Relaxed point defects in HfTa5Mo6 (Immm)

Each is one defect in a periodic cell, named by the atoms that it adds and removes. Nearby atoms may have rearranged, and its site needn't be the most stable one. Unless it was free, the lattice is the bulk crystal's, which may come from another functional.

Cu in place of one Hf atom (CuHf4Mo30Ta25), relaxed in r2SCAN:
60
Lattice="6.8493 3.2309 -6.8516 6.8493 3.2309 6.8516 -4.5662 -12.9238 0" pbc="T T T"
Mo 2.289 -8.101 -4.592
Ta 4.568 -6.472 -4.568
Ta 4.566 -3.231 -4.559
Ta 4.564 0.01 -4.568
Mo 6.843 1.639 -4.592
Mo 2.286 -4.886 -4.537
Mo 6.846 -1.576 -4.537
Mo 0.019 -8.086 -2.321
Mo 4.565 -8.094 -2.311
Ta 6.867 -6.465 -2.273
Ta 2.288 -6.444 -2.273
Mo 4.579 -4.83 -2.297
Ta 6.86 -3.25 -2.28
Ta 2.273 -3.211 -2.28
Mo 4.554 -1.632 -2.297
Ta 2.266 0.003 -2.273
Ta 6.844 -0.018 -2.273
Mo 4.567 1.632 -2.311
Mo 9.113 1.624 -2.321
Ta 6.849 3.231 -2.304
Mo -2.335 -11.307 0
Ta 0.016 -9.681 0
Mo -2.275 -8.127 0
Mo 2.287 -8.098 0
Hf 4.588 -6.468 0
Hf -0.004 -6.448 0
Mo 6.906 -4.859 0
Mo 2.287 -4.783 0
Ta 9.139 -3.265 0
Ta -0.007 -3.197 0
Ta 4.566 -3.231 0
Mo 6.846 -1.679 0
Mo 2.227 -1.603 0
Cu 0 0 0
Hf 4.544 0.006 0
Hf 9.136 -0.014 0
Mo 6.845 1.636 0
Mo 11.407 1.665 0
Ta 9.116 3.219 0
Mo 11.467 4.845 0
Mo 0.019 -8.086 2.321
Mo 4.565 -8.094 2.311
Ta 6.867 -6.465 2.273
Ta 2.288 -6.444 2.273
Mo 4.579 -4.83 2.297
Ta 6.86 -3.25 2.28
Ta 2.273 -3.211 2.28
Mo 4.554 -1.632 2.297
Ta 2.266 0.003 2.273
Ta 6.844 -0.018 2.273
Mo 4.567 1.632 2.311
Mo 9.113 1.624 2.321
Ta 6.849 3.231 2.304
Mo 2.286 -4.886 4.537
Mo 6.846 -1.576 4.537
Mo 2.289 -8.101 4.592
Ta 4.568 -6.472 4.568
Ta 4.566 -3.231 4.559
Ta 4.564 0.01 4.568
Mo 6.843 1.639 4.592

Cu in place of one Ta atom (CuHf5Mo30Ta24), relaxed in r2SCAN:
60
Lattice="6.8493 3.2309 -6.8516 6.8493 3.2309 6.8516 -4.5662 -12.9238 0" pbc="T T T"
Hf 6.854 3.233 -6.834
Ta 4.574 -6.464 -4.566
Ta 4.57 -3.229 -4.569
Ta 4.567 0.006 -4.566
Mo 2.292 -8.077 -4.51
Mo 2.291 -4.879 -4.547
Mo 6.85 -1.578 -4.547
Mo 6.848 1.62 -4.51
Mo 0.035 -8.12 -2.313
Mo 4.546 -8.107 -2.313
Ta 2.295 -6.49 -2.285
Ta 6.865 -6.445 -2.284
Mo 4.576 -4.839 -2.31
Ta 2.291 -3.247 -2.285
Ta 6.849 -3.21 -2.285
Mo 4.564 -1.618 -2.31
Ta 2.275 -0.013 -2.284
Ta 6.845 0.033 -2.285
Mo 4.595 1.65 -2.313
Mo 9.106 1.662 -2.313
Cu 6.853 3.233 -2.275
Mo -2.28 -11.275 -0.001
Ta 0.017 -9.693 -0.009
Mo -2.27 -8.105 -0.013
Mo 2.293 -8.13 -0.017
Hf 0.015 -6.475 -0.003
Hf 4.573 -6.466 0
Mo 2.29 -4.83 0.005
Mo 6.866 -4.806 0.01
Ta 0 -3.243 -0.014
Ta 4.57 -3.228 0.006
Ta 9.141 -3.215 -0.014
Mo 2.276 -1.651 0.01
Mo 6.85 -1.628 0.005
Hf 4.568 0.009 0
Hf 9.125 0.018 -0.004
Mo 11.411 1.647 -0.012
Mo 6.846 1.673 -0.018
Ta 9.124 3.236 -0.009
Mo 11.421 4.817 0
Mo 0.019 -8.083 2.305
Mo 4.572 -8.093 2.315
Ta 6.87 -6.464 2.3
Ta 2.291 -6.445 2.299
Mo 4.582 -4.83 2.324
Ta 2.277 -3.214 2.291
Ta 6.864 -3.243 2.291
Mo 4.559 -1.627 2.323
Ta 2.272 0.007 2.3
Ta 6.85 -0.013 2.299
Mo 4.569 1.636 2.314
Mo 9.122 1.626 2.304
Ta 6.853 3.233 2.278
Mo 2.29 -8.051 4.545
Mo 2.286 -4.836 4.541
Mo 6.855 -1.622 4.541
Mo 6.851 1.593 4.545
Ta 4.589 -6.464 4.567
Ta 4.57 -3.229 4.567
Ta 4.552 0.007 4.566

Cu in place of one Mo atom (CuHf5Mo29Ta25), relaxed in r2SCAN:
60
Lattice="6.8493 3.2309 -6.8516 6.8493 3.2309 6.8516 -4.5662 -12.9238 0" pbc="T T T"
Ta 4.576 -6.462 -4.563
Mo 2.29 -4.851 -4.555
Ta 4.584 -3.232 -4.572
Ta 4.564 0.004 -4.569
Mo 6.852 1.596 -4.551
Mo 2.283 -8.061 -4.535
Mo 6.865 -1.608 -4.543
Mo 0.021 -8.094 -2.294
Mo 4.551 -8.089 -2.293
Ta 6.845 -6.457 -2.286
Ta 2.289 -6.443 -2.314
Mo 4.567 -4.834 -2.307
Ta 2.291 -3.239 -2.288
Ta 6.857 -3.225 -2.29
Mo 4.573 -1.628 -2.311
Ta 2.28 -0.002 -2.299
Ta 6.851 0.02 -2.281
Mo 4.569 1.638 -2.31
Mo 9.133 1.643 -2.302
Ta 6.848 3.231 -2.297
Mo -2.285 -11.286 0.001
Ta -0.023 -9.711 0.001
Mo -2.262 -8.107 0.001
Cu 2.286 -8.113 0.001
Hf 0.016 -6.467 0.001
Hf 4.558 -6.462 0.002
Mo 2.292 -4.836 0.002
Mo 6.853 -4.807 0.002
Ta 0.014 -3.242 0.001
Ta 4.569 -3.237 0.002
Ta 9.133 -3.225 0.002
Mo 2.291 -1.653 0.001
Mo 6.847 -1.637 0.002
Hf 0.006 0 0.002
Hf 4.57 0.012 0.001
Hf 9.13 0.014 0.002
Mo 11.429 1.643 0.001
Mo 6.849 1.698 0.002
Ta 9.166 3.221 0.002
Mo 11.406 4.816 0.002
Mo 0.021 -8.094 2.297
Mo 4.551 -8.089 2.296
Ta 6.845 -6.457 2.289
Ta 2.289 -6.443 2.317
Mo 4.567 -4.834 2.31
Ta 2.291 -3.238 2.291
Ta 6.857 -3.225 2.293
Mo 4.573 -1.628 2.314
Ta 2.28 -0.002 2.302
Ta 6.851 0.02 2.285
Mo 4.569 1.638 2.313
Mo 9.133 1.643 2.305
Ta 6.848 3.231 2.3
Mo 2.283 -8.061 4.538
Mo 6.865 -1.608 4.546
Ta 4.576 -6.461 4.566
Mo 2.29 -4.851 4.558
Ta 4.584 -3.232 4.575
Ta 4.564 0.004 4.572
Mo 6.852 1.596 4.554

Ca in place of one Hf atom (CaHf4Mo30Ta25), relaxed in r2SCAN:
60
Lattice="6.8493 3.2309 -6.8516 6.8493 3.2309 6.8516 -4.5662 -12.9238 0" pbc="T T T"
Ta 4.573 -6.456 -4.562
Ta 4.57 -3.229 -4.564
Ta 4.568 -0.001 -4.562
Mo 2.288 -8.037 -4.513
Mo 2.288 -4.859 -4.539
Mo 6.852 -1.598 -4.538
Mo 6.853 1.581 -4.513
Mo 0.004 -8.087 -2.309
Mo 4.571 -8.092 -2.307
Ta 2.287 -6.457 -2.276
Ta 6.845 -6.46 -2.295
Mo 4.57 -4.829 -2.308
Ta 2.285 -3.227 -2.286
Ta 6.855 -3.23 -2.285
Mo 4.571 -1.629 -2.309
Ta 2.296 0.004 -2.296
Ta 6.853 0 -2.276
Mo 4.569 1.634 -2.308
Mo 9.136 1.63 -2.308
Ta 6.854 3.233 -2.286
Mo -2.254 -11.242 0.002
Ta 0.008 -9.685 0.001
Mo -2.277 -8.102 0.002
Mo 2.286 -8.106 0.001
Hf 0 -6.458 0.002
Hf 4.58 -6.465 0.001
Mo 2.286 -4.817 0.001
Mo 6.829 -4.785 0.001
Ta 0.004 -3.244 0.002
Ta 4.57 -3.229 0.001
Ta 9.138 -3.213 0.002
Mo 2.312 -1.672 0.001
Mo 6.854 -1.641 0.001
Ca 0.005 0.003 0.002
Hf 4.561 0.007 0.001
Hf 9.14 0.001 0.002
Mo 6.854 1.649 0.001
Mo 11.418 1.646 0.002
Ta 9.132 3.228 0.001
Mo 11.396 4.785 0.002
Mo 0.005 -8.087 2.312
Mo 4.571 -8.092 2.31
Ta 2.288 -6.457 2.279
Ta 6.845 -6.46 2.299
Mo 4.57 -4.829 2.311
Ta 2.286 -3.227 2.288
Ta 6.855 -3.23 2.288
Mo 4.571 -1.629 2.312
Ta 2.296 0.004 2.299
Ta 6.853 0 2.279
Mo 4.57 1.634 2.311
Mo 9.136 1.63 2.311
Ta 6.853 3.233 2.289
Mo 2.288 -8.037 4.517
Mo 2.289 -4.859 4.541
Mo 6.852 -1.598 4.541
Mo 6.853 1.58 4.517
Ta 4.572 -6.456 4.564
Ta 4.57 -3.229 4.568
Ta 4.568 -0.001 4.565

Ca in place of one Ta atom (CaHf5Mo30Ta24), relaxed in r2SCAN:
60
Lattice="6.8493 3.2309 -6.8516 6.8493 3.2309 6.8516 -4.5662 -12.9238 0" pbc="T T T"
Hf 6.849 3.231 -6.842
Mo 2.281 -8.01 -4.587
Ta 4.569 -6.455 -4.569
Ta 4.566 -3.231 -4.567
Ta 4.563 -0.007 -4.569
Mo 6.851 1.548 -4.587
Mo 2.286 -4.855 -4.544
Mo 6.847 -1.607 -4.544
Mo -0.056 -8.056 -2.319
Mo 4.624 -8.052 -2.316
Ta 6.854 -6.451 -2.282
Ta 2.283 -6.443 -2.286
Mo 4.566 -4.828 -2.31
Ta 2.287 -3.238 -2.287
Ta 6.845 -3.224 -2.287
Mo 4.567 -1.634 -2.31
Ta 2.278 -0.01 -2.282
Ta 6.85 -0.019 -2.286
Mo 4.509 1.59 -2.316
Mo 9.188 1.594 -2.319
Ca 6.849 3.231 -2.284
Mo -2.285 -11.277 0.001
Ta -0.015 -9.694 0.016
Mo -2.288 -8.108 -0.001
Hf 0.003 -6.469 0
Hf 4.565 -6.462 0.001
Mo 2.284 -4.816 -0.002
Mo 6.844 -4.81 0
Ta 0.003 -3.235 -0.009
Ta 4.566 -3.231 -0.003
Ta 9.13 -3.227 -0.009
Mo 2.289 -1.652 0
Mo 6.849 -1.646 -0.002
Hf 4.567 0 0.001
Hf 9.129 0.007 0
Mo 11.42 1.646 -0.001
Ta 9.148 3.232 0.016
Mo 11.417 4.815 0.001
Mo 2.286 -8.078 0.063
Mo 6.847 1.616 0.063
Mo -0.005 -8.09 2.312
Mo 4.565 -8.096 2.311
Ta 2.28 -6.462 2.293
Ta 6.836 -6.463 2.272
Mo 4.562 -4.832 2.305
Ta 2.283 -3.233 2.282
Ta 6.849 -3.228 2.282
Mo 4.571 -1.629 2.305
Ta 2.296 0.001 2.272
Ta 6.853 0 2.293
Mo 4.568 1.634 2.311
Mo 9.137 1.628 2.312
Ta 6.849 3.231 2.291
Mo 2.28 -8.064 4.544
Mo 2.279 -4.866 4.541
Mo 6.853 -1.595 4.541
Mo 6.853 1.602 4.544
Ta 4.564 -6.467 4.564
Ta 4.566 -3.231 4.563
Ta 4.568 0.005 4.564

Ca in place of one Mo atom (CaHf5Mo29Ta25), relaxed in r2SCAN:
60
Lattice="6.8493 3.2309 -6.8516 6.8493 3.2309 6.8516 -4.5662 -12.9238 0" pbc="T T T"
Ta 4.572 -6.463 -4.567
Mo 2.285 -4.861 -4.551
Ta 4.569 -3.232 -4.56
Ta 4.577 0.002 -4.557
Mo 6.856 1.607 -4.551
Mo 2.285 -8.061 -4.544
Mo 6.853 -1.591 -4.538
Ta 2.285 -6.395 -2.37
Ta 6.852 3.181 -2.357
Mo 0.004 -8.097 -2.316
Mo 4.571 -8.096 -2.315
Ta 6.851 -6.456 -2.278
Mo 4.572 -4.824 -2.31
Ta 2.291 -3.216 -2.287
Ta 6.84 -3.227 -2.28
Mo 4.573 -1.628 -2.307
Ta 2.297 -0.001 -2.285
Ta 6.851 -0.006 -2.285
Mo 4.567 1.625 -2.314
Mo 9.139 1.625 -2.313
Hf -4.552 -12.912 0.001
Mo -2.277 -11.285 0.001
Ta -0.074 -9.752 0.002
Mo -2.272 -8.112 0.001
Ca 2.289 -8.085 0.002
Hf -0.056 -6.407 0.002
Hf 4.622 -6.416 0.002
Mo 2.286 -4.798 0.002
Mo 6.859 -4.805 0.001
Ta 0.009 -3.208 0.001
Ta 4.57 -3.222 0.002
Ta 9.127 -3.237 0.001
Mo 2.295 -1.641 0.001
Mo 6.843 -1.645 0.001
Hf 4.576 -0.004 0.002
Hf 9.13 -0.021 0.001
Mo 11.412 1.65 0.001
Mo 6.855 1.658 0.001
Ta 9.219 3.164 0.001
Mo 11.418 4.82 0.001
Mo 0.003 -8.097 2.319
Mo 4.571 -8.097 2.317
Ta 6.851 -6.455 2.281
Mo 4.572 -4.824 2.314
Ta 2.291 -3.215 2.291
Ta 6.841 -3.227 2.283
Mo 4.573 -1.628 2.31
Ta 2.297 -0.001 2.288
Ta 6.851 -0.006 2.288
Mo 4.567 1.625 2.317
Mo 9.139 1.625 2.316
Ta 2.285 -6.395 2.374
Ta 6.852 3.181 2.36
Mo 2.285 -8.061 4.546
Mo 6.853 -1.591 4.542
Ta 4.572 -6.463 4.57
Mo 2.284 -4.862 4.554
Ta 4.569 -3.232 4.563
Ta 4.577 0.003 4.559
Mo 6.857 1.607 4.554

Ag in place of one Hf atom (AgHf4Mo30Ta25), relaxed in r2SCAN:
60
Lattice="6.8493 3.2309 -6.8516 6.8493 3.2309 6.8516 -4.5662 -12.9238 0" pbc="T T T"
Mo 2.293 -8.072 -4.555
Ta 4.572 -6.466 -4.565
Ta 4.571 -3.229 -4.561
Ta 4.568 0.008 -4.565
Mo 6.848 1.614 -4.555
Mo 2.29 -4.879 -4.536
Mo 6.851 -1.578 -4.536
Mo 0.02 -8.084 -2.318
Mo 4.57 -8.092 -2.309
Ta 6.866 -6.462 -2.277
Ta 2.291 -6.442 -2.268
Mo 4.581 -4.828 -2.299
Ta 2.279 -3.213 -2.283
Ta 6.862 -3.244 -2.283
Mo 4.56 -1.629 -2.299
Ta 2.275 0.006 -2.277
Ta 6.85 -0.016 -2.268
Mo 4.571 1.635 -2.31
Mo 9.121 1.627 -2.318
Ta 6.854 3.233 -2.301
Mo -2.295 -11.275 0.001
Ta 0.023 -9.676 0.001
Mo -2.272 -8.12 0.002
Mo 2.289 -8.098 0.002
Hf 4.59 -6.468 0.002
Hf -0.001 -6.45 0.002
Mo 2.29 -4.789 0.002
Mo 6.869 -4.825 0.002
Ta 9.143 -3.252 0.002
Ta -0.002 -3.205 0.001
Ta 4.57 -3.229 0.001
Mo 6.851 -1.668 0.002
Mo 2.272 -1.632 0.001
Ag 0.004 0.001 0.001
Hf 4.55 0.01 0.001
Hf 9.142 -0.007 0.002
Mo 6.852 1.641 0.001
Mo 11.413 1.663 0.002
Ta 9.117 3.218 0.002
Mo 11.436 4.818 0.001
Mo 0.02 -8.084 2.321
Mo 4.57 -8.092 2.312
Ta 6.866 -6.462 2.28
Ta 2.291 -6.442 2.271
Mo 4.581 -4.828 2.302
Ta 2.279 -3.213 2.286
Ta 6.862 -3.244 2.286
Mo 4.56 -1.629 2.302
Ta 2.276 0.006 2.28
Ta 6.85 -0.016 2.271
Mo 4.571 1.635 2.313
Mo 9.121 1.627 2.321
Ta 6.854 3.233 2.304
Mo 2.29 -4.879 4.539
Mo 6.851 -1.578 4.539
Mo 2.293 -8.071 4.558
Ta 4.572 -6.466 4.568
Ta 4.571 -3.229 4.564
Ta 4.568 0.008 4.568
Mo 6.848 1.614 4.558

Ag in place of one Ta atom (AgHf5Mo30Ta24), relaxed in r2SCAN:
60
Lattice="6.8493 3.2309 -6.8516 6.8493 3.2309 6.8516 -4.5662 -12.9238 0" pbc="T T T"
Ta 4.578 -6.474 -4.568
Ta 4.577 -3.24 -4.565
Ta 4.553 -0.015 -4.564
Mo 2.275 -8.053 -4.531
Mo 2.29 -4.874 -4.537
Mo 6.845 -1.59 -4.541
Mo 6.842 1.584 -4.532
Mo 0.011 -8.09 -2.315
Mo 4.577 -8.087 -2.3
Ta 2.299 -6.473 -2.285
Ta 6.855 -6.463 -2.282
Mo 4.575 -4.847 -2.305
Ta 2.288 -3.246 -2.302
Ta 6.854 -3.229 -2.282
Mo 4.561 -1.636 -2.301
Ta 2.287 0.002 -2.272
Ta 6.851 0.005 -2.282
Mo 4.569 1.631 -2.307
Mo 9.13 1.631 -2.299
Ta 6.859 3.23 -2.29
Mo -2.275 -11.254 -0.02
Ta 0.004 -9.693 0.001
Mo -2.277 -8.116 -0.004
Mo 2.3 -8.099 -0.006
Hf 0.004 -6.46 -0.001
Hf 4.575 -6.445 0.022
Mo 2.285 -4.804 -0.004
Mo 6.865 -4.814 0.011
Ta 0.004 -3.226 0.001
Ta 4.563 -3.219 0.004
Ta 9.144 -3.238 0.004
Mo 2.282 -1.666 -0.02
Mo 6.842 -1.642 0.011
Hf 0.021 0.001 0.013
Hf 4.553 0.004 0.013
Hf 9.133 -0.012 0.021
Mo 6.854 1.65 0.002
Mo 11.407 1.642 -0.006
Ta 9.137 3.233 -0.015
Mo 11.42 4.817 0.002
Ag 2.287 0.001 2.249
Ta 2.304 -9.673 2.288
Mo 0.012 -8.098 2.31
Mo 4.571 -8.088 2.31
Ta 6.871 -6.468 2.29
Ta 2.28 -6.448 2.287
Mo 4.568 -4.814 2.314
Ta 2.279 -3.215 2.284
Ta 6.854 -3.229 2.291
Mo 4.583 -1.636 2.32
Ta 6.836 0.011 2.29
Mo 9.136 1.631 2.309
Mo 4.582 1.652 2.319
Ta 4.569 -6.443 4.55
Mo 2.282 -4.841 4.547
Mo 6.846 -1.598 4.537
Mo 6.855 1.605 4.545
Mo 2.297 -8.052 4.551
Ta 4.559 -3.215 4.567
Ta 4.566 0.006 4.561

Ag in place of one Mo atom (AgHf5Mo29Ta25), relaxed in r2SCAN:
60
Lattice="6.8493 3.2309 -6.8516 6.8493 3.2309 6.8516 -4.5662 -12.9238 0" pbc="T T T"
Ta 4.573 -6.465 -4.563
Mo 2.283 -4.854 -4.561
Ta 4.577 -3.236 -4.567
Ta 4.562 0.002 -4.565
Mo 6.85 1.593 -4.557
Mo 2.28 -8.064 -4.54
Mo 6.857 -1.607 -4.541
Mo 0.013 -8.096 -2.298
Mo 4.552 -8.092 -2.297
Ta 6.84 -6.46 -2.289
Ta 2.284 -6.418 -2.349
Mo 4.562 -4.833 -2.308
Ta 2.286 -3.235 -2.286
Ta 6.847 -3.23 -2.289
Mo 4.569 -1.631 -2.311
Ta 2.281 -0.003 -2.298
Ta 6.847 0.011 -2.281
Mo 4.566 1.631 -2.31
Mo 9.131 1.636 -2.307
Ta 6.845 3.201 -2.334
Mo -2.292 -11.291 0
Ta -0.061 -9.737 0
Mo -2.272 -8.111 0
Ag 2.282 -8.092 0
Hf -0.03 -6.438 0
Hf 4.594 -6.437 0
Mo 2.285 -4.831 0
Mo 6.856 -4.807 0
Ta 0.011 -3.234 0
Ta 4.563 -3.236 0
Ta 9.126 -3.232 0
Mo 2.288 -1.65 0
Mo 6.841 -1.645 0
Hf 0.004 0.001 0
Hf 4.569 0.004 0
Hf 9.124 0 0
Mo 11.42 1.641 0
Mo 6.848 1.681 0
Ta 9.199 3.192 0
Mo 11.408 4.817 0
Mo 0.013 -8.096 2.298
Mo 4.552 -8.092 2.297
Ta 6.84 -6.46 2.289
Ta 2.284 -6.418 2.349
Mo 4.562 -4.833 2.308
Ta 2.286 -3.235 2.286
Ta 6.847 -3.23 2.289
Mo 4.569 -1.631 2.311
Ta 2.281 -0.003 2.298
Ta 6.847 0.011 2.281
Mo 4.566 1.631 2.31
Mo 9.131 1.636 2.307
Ta 6.845 3.201 2.334
Mo 2.28 -8.064 4.54
Mo 6.857 -1.607 4.541
Ta 4.573 -6.465 4.563
Mo 2.283 -4.854 4.561
Ta 4.577 -3.236 4.567
Ta 4.562 0.002 4.565
Mo 6.85 1.593 4.557

P in place of one Hf atom (Hf4Mo30PTa25), relaxed in r2SCAN:
60
Lattice="6.8493 3.2309 -6.8516 6.8493 3.2309 6.8516 -4.5662 -12.9238 0" pbc="T T T"
Mo 2.287 -8.105 -4.603
Ta 4.574 -6.469 -4.563
Ta 4.566 -3.231 -4.555
Ta 4.558 0.007 -4.563
Mo 6.846 1.643 -4.603
Mo 2.286 -4.883 -4.54
Mo 6.846 -1.579 -4.54
Mo 0.019 -8.089 -2.321
Mo 4.567 -8.094 -2.31
Ta 6.866 -6.471 -2.276
Ta 2.29 -6.444 -2.274
Mo 4.582 -4.832 -2.292
Ta 6.861 -3.253 -2.277
Ta 2.271 -3.209 -2.277
Mo 4.551 -1.63 -2.292
Ta 2.267 0.009 -2.276
Ta 6.842 -0.018 -2.274
Mo 4.566 1.632 -2.31
Mo 9.114 1.627 -2.321
Ta 6.849 3.231 -2.302
Mo -2.341 -11.311 0
Ta 0.015 -9.68 0
Mo -2.275 -8.123 0
Mo 2.289 -8.097 0
Hf 4.59 -6.466 0
Hf -0.004 -6.441 0
Mo 6.933 -4.874 0
Mo 2.284 -4.782 0
Ta 9.146 -3.255 0
Ta -0.014 -3.207 0
Ta 4.566 -3.231 0
Mo 6.848 -1.68 0
Mo 2.199 -1.588 0
P 0 0 0
Hf 4.543 0.004 0
Hf 9.136 -0.021 0
Mo 6.844 1.635 0
Mo 11.408 1.661 0
Ta 9.117 3.218 0
Mo 11.474 4.849 0
Mo 0.019 -8.089 2.321
Mo 4.567 -8.094 2.31
Ta 6.866 -6.471 2.276
Ta 2.29 -6.444 2.274
Mo 4.582 -4.832 2.292
Ta 6.861 -3.253 2.277
Ta 2.271 -3.209 2.277
Mo 4.551 -1.63 2.292
Ta 2.267 0.009 2.276
Ta 6.842 -0.018 2.274
Mo 4.566 1.632 2.31
Mo 9.114 1.627 2.321
Ta 6.849 3.231 2.302
Mo 2.286 -4.883 4.54
Mo 6.846 -1.579 4.54
Mo 2.287 -8.105 4.603
Ta 4.574 -6.469 4.563
Ta 4.566 -3.231 4.555
Ta 4.558 0.007 4.563
Mo 6.846 1.643 4.603

P in place of one Ta atom (Hf5Mo30PTa24), relaxed in r2SCAN:
60
Lattice="6.8493 3.2309 -6.8516 6.8493 3.2309 6.8516 -4.5662 -12.9238 0" pbc="T T T"
Hf 6.854 3.233 -6.84
Ta 4.575 -6.463 -4.569
Ta 4.57 -3.229 -4.569
Ta 4.566 0.006 -4.569
Mo 2.29 -8.087 -4.502
Mo 2.29 -4.878 -4.543
Mo 6.851 -1.579 -4.543
Mo 6.851 1.63 -4.502
P 2.286 -9.69 -2.3
Mo 0.059 -8.135 -2.309
Mo 4.535 -8.112 -2.308
Ta 2.299 -6.485 -2.284
Ta 6.864 -6.441 -2.287
Mo 4.573 -4.839 -2.309
Ta 2.292 -3.255 -2.285
Ta 6.849 -3.203 -2.284
Mo 4.568 -1.618 -2.309
Ta 2.277 -0.016 -2.287
Ta 6.842 0.028 -2.284
Mo 4.605 1.654 -2.308
Mo 9.082 1.678 -2.309
Mo -2.278 -11.278 0.001
Ta 0.01 -9.699 -0.001
Mo -2.271 -8.104 -0.015
Mo 2.291 -8.138 -0.035
Hf 0.017 -6.478 -0.003
Hf 4.574 -6.465 0.007
Mo 2.29 -4.83 0.002
Mo 6.863 -4.81 0.009
Ta 0 -3.244 -0.015
Ta 4.571 -3.229 0.01
Ta 9.141 -3.214 -0.015
Mo 2.278 -1.648 0.009
Mo 6.851 -1.627 0.002
Hf 4.567 0.008 0.007
Hf 9.124 0.021 -0.003
Mo 11.412 1.647 -0.015
Mo 6.849 1.681 -0.035
Ta 9.131 3.242 -0.001
Mo 11.419 4.821 0.001
Mo 0.017 -8.087 2.304
Mo 4.575 -8.093 2.313
Ta 6.867 -6.469 2.293
Ta 2.292 -6.442 2.303
Mo 4.585 -4.831 2.329
Ta 2.275 -3.211 2.295
Ta 6.866 -3.246 2.295
Mo 4.556 -1.627 2.329
Ta 2.274 0.012 2.293
Ta 6.849 -0.015 2.303
Mo 4.566 1.636 2.313
Mo 9.124 1.63 2.304
Ta 6.854 3.233 2.276
Mo 2.292 -8.051 4.544
Mo 2.282 -4.831 4.544
Mo 6.859 -1.626 4.544
Mo 6.849 1.594 4.544
Ta 4.59 -6.464 4.567
Ta 4.571 -3.229 4.567
Ta 4.551 0.007 4.567

P in place of one Mo atom (Hf5Mo29PTa25), relaxed in r2SCAN:
60
Lattice="6.8493 3.2309 -6.8516 6.8493 3.2309 6.8516 -4.5662 -12.9238 0" pbc="T T T"
Ta 4.569 -6.459 -4.564
Mo 2.292 -4.851 -4.552
Ta 4.583 -3.228 -4.575
Ta 4.567 0.003 -4.572
Mo 6.849 1.595 -4.552
Mo 2.282 -8.059 -4.536
Mo 6.87 -1.613 -4.548
Mo 0.017 -8.097 -2.3
Mo 4.549 -8.091 -2.294
Ta 2.289 -6.46 -2.29
Ta 6.843 -6.455 -2.279
Mo 4.571 -4.835 -2.308
Ta 2.293 -3.233 -2.291
Ta 6.858 -3.22 -2.286
Mo 4.576 -1.624 -2.313
Ta 2.283 0.001 -2.292
Ta 6.852 0.017 -2.286
Mo 4.56 1.642 -2.318
Mo 9.133 1.646 -2.307
Ta 6.845 3.23 -2.306
Mo -2.287 -11.282 0.001
Ta -0.017 -9.698 0.002
P 2.296 -8.225 0.002
Mo -2.258 -8.101 0.001
Hf 0.044 -6.479 0.001
Hf 4.537 -6.47 0.001
Mo 2.294 -4.808 0.001
Mo 6.852 -4.802 0.002
Ta 0.009 -3.241 0.001
Ta 4.576 -3.231 0.001
Ta 9.134 -3.218 0.001
Mo 2.294 -1.658 0.002
Mo 6.847 -1.617 0.002
Hf 0.004 0.001 0.002
Hf 4.571 0.021 0.001
Hf 9.132 0.021 0.002
Mo 11.431 1.644 0.001
Mo 6.848 1.719 0.002
Ta 9.151 3.229 0.002
Mo 11.4 4.82 0.002
Mo 0.017 -8.098 2.303
Mo 4.549 -8.092 2.297
Ta 2.289 -6.46 2.292
Ta 6.843 -6.455 2.282
Mo 4.571 -4.835 2.311
Ta 2.293 -3.233 2.294
Ta 6.858 -3.22 2.289
Mo 4.576 -1.624 2.316
Ta 2.283 0.001 2.295
Ta 6.852 0.017 2.289
Mo 4.56 1.642 2.321
Mo 9.133 1.646 2.31
Ta 6.845 3.229 2.309
Mo 2.282 -8.059 4.539
Ta 4.569 -6.459 4.567
Mo 2.292 -4.851 4.555
Ta 4.583 -3.228 4.578
Mo 6.87 -1.613 4.551
Ta 4.566 0.003 4.575
Mo 6.849 1.595 4.555

Zn in place of one Hf atom (Hf4Mo30Ta25Zn), relaxed in r2SCAN:
60
Lattice="6.8493 3.2309 -6.8516 6.8493 3.2309 6.8516 -4.5662 -12.9238 0" pbc="T T T"
Mo 2.289 -8.092 -4.58
Ta 4.571 -6.469 -4.565
Ta 4.566 -3.231 -4.559
Ta 4.561 0.007 -4.565
Mo 6.844 1.63 -4.58
Mo 2.287 -4.884 -4.537
Mo 6.846 -1.578 -4.537
Mo 0.018 -8.086 -2.321
Mo 4.567 -8.095 -2.311
Ta 6.87 -6.466 -2.27
Ta 2.288 -6.443 -2.271
Mo 4.579 -4.831 -2.296
Ta 2.273 -3.213 -2.281
Ta 6.86 -3.249 -2.281
Mo 4.554 -1.631 -2.296
Ta 2.262 0.004 -2.27
Ta 6.844 -0.019 -2.271
Mo 4.566 1.633 -2.311
Mo 9.115 1.624 -2.321
Ta 6.849 3.231 -2.302
Mo -2.321 -11.296 0
Ta 0.018 -9.678 0
Mo -2.275 -8.123 0
Mo 2.287 -8.098 0
Hf 4.586 -6.469 0
Hf -0.005 -6.445 0
Mo 2.285 -4.786 0
Mo 6.893 -4.849 0
Ta 9.141 -3.268 0
Ta -0.008 -3.194 0
Ta 4.566 -3.231 0
Mo 6.848 -1.676 0
Mo 2.239 -1.613 0
Zn 0 0 0
Hf 4.547 0.007 0
Hf 9.138 -0.017 0
Mo 6.846 1.636 0
Mo 11.407 1.661 0
Ta 9.114 3.216 0
Mo 11.453 4.834 0
Mo 0.018 -8.086 2.321
Mo 4.567 -8.095 2.311
Ta 6.87 -6.466 2.27
Ta 2.288 -6.443 2.271
Mo 4.579 -4.831 2.296
Ta 2.273 -3.213 2.281
Ta 6.86 -3.249 2.281
Mo 4.554 -1.631 2.296
Ta 2.262 0.004 2.27
Ta 6.844 -0.019 2.271
Mo 4.566 1.633 2.311
Mo 9.115 1.624 2.321
Ta 6.849 3.231 2.302
Mo 2.287 -4.884 4.537
Mo 6.846 -1.578 4.537
Mo 2.289 -8.092 4.58
Ta 4.571 -6.469 4.565
Ta 4.566 -3.231 4.559
Ta 4.561 0.007 4.565
Mo 6.844 1.63 4.58
